Relaxed structures from a DFT study of a stack of α-In2Se3-type Ga2Se3 (fourfold side up), α-In2Se3-type Ga2Se3 (fourfold side down) and α-In2Se3-type Ga2Se3 (fourfold side down) (bottom to top) in AcBbA BcCaB CaAbC stacking; sites lettered from the bottom, anions in capitals

They can include metastable forms, forms that only their symmetry keeps from distorting, and reference structures, such as a clean host or a free molecule. Many lattices were held, and may come from another functional.

A free-standing sheet (6 Ga and 9 Se atoms), relaxed in r2SCAN+rVV10:
15
Lattice="3.2704 -1.8882 0 3.2704 1.8882 0 0 0 40" pbc="T T F"
Se 0 0 7.283
Ga 4.361 0 8.516
Se 2.18 0 10.117
Ga 2.18 0 12.441
Se 0 0 13.574
Se 2.18 0 16.88
Ga 4.361 0 18.011
Se 4.361 0 20.336
Ga 0 0 21.935
Se 2.18 0 23.17
Se 4.361 0 26.404
Ga 0 0 27.534
Se 0 0 29.859
Ga 2.18 0 31.459
Se 4.361 0 32.692

A free-standing sheet (6 Ga and 9 Se atoms), relaxed in rev-vdW-DF2:
15
Lattice="3.2977 -1.9039 0 3.2977 1.9039 0 0 0 40" pbc="T T F"
Se 0 0 7.274
Ga 4.397 0 8.528
Se 2.198 0 10.13
Ga 2.198 0 12.484
Se 0 0 13.64
Se 2.198 0 16.856
Ga 4.397 0 18.008
Se 4.397 0 20.366
Ga 0 0 21.96
Se 2.198 0 23.221
Se 4.397 0 26.325
Ga 0 0 27.476
Se 0 0 29.834
Ga 2.198 0 31.434
Se 4.397 0 32.691

A free-standing sheet (6 Ga and 9 Se atoms), relaxed in optB86b-vdW:
15
Lattice="3.2911 -1.9001 0 3.2911 1.9001 0 0 0 40" pbc="T T F"
Se 0 0 7.28
Ga 4.388 0 8.534
Se 2.194 0 10.135
Ga 2.194 0 12.485
Se 0 0 13.643
Se 2.194 0 16.855
Ga 4.388 0 18.008
Se 4.388 0 20.363
Ga 0 0 21.956
Se 2.194 0 23.217
Se 4.388 0 26.324
Ga 0 0 27.477
Se 0 0 29.832
Ga 2.194 0 31.43
Se 4.388 0 32.688

A free-standing sheet (6 Ga and 9 Se atoms), relaxed in LDA:
15
Lattice="3.2352 -1.8678 0 3.2352 1.8678 0 0 0 40" pbc="T T F"
Se 0 0 7.548
Ga 4.314 0 8.784
Se 2.157 0 10.35
Ga 2.157 0 12.668
Se 0 0 13.808
Se 2.157 0 16.906
Ga 4.314 0 18.042
Se 4.314 0 20.364
Ga 0 0 21.924
Se 2.157 0 23.169
Se 4.314 0 26.157
Ga 0 0 27.293
Se 0 0 29.615
Ga 2.157 0 31.18
Se 4.314 0 32.419
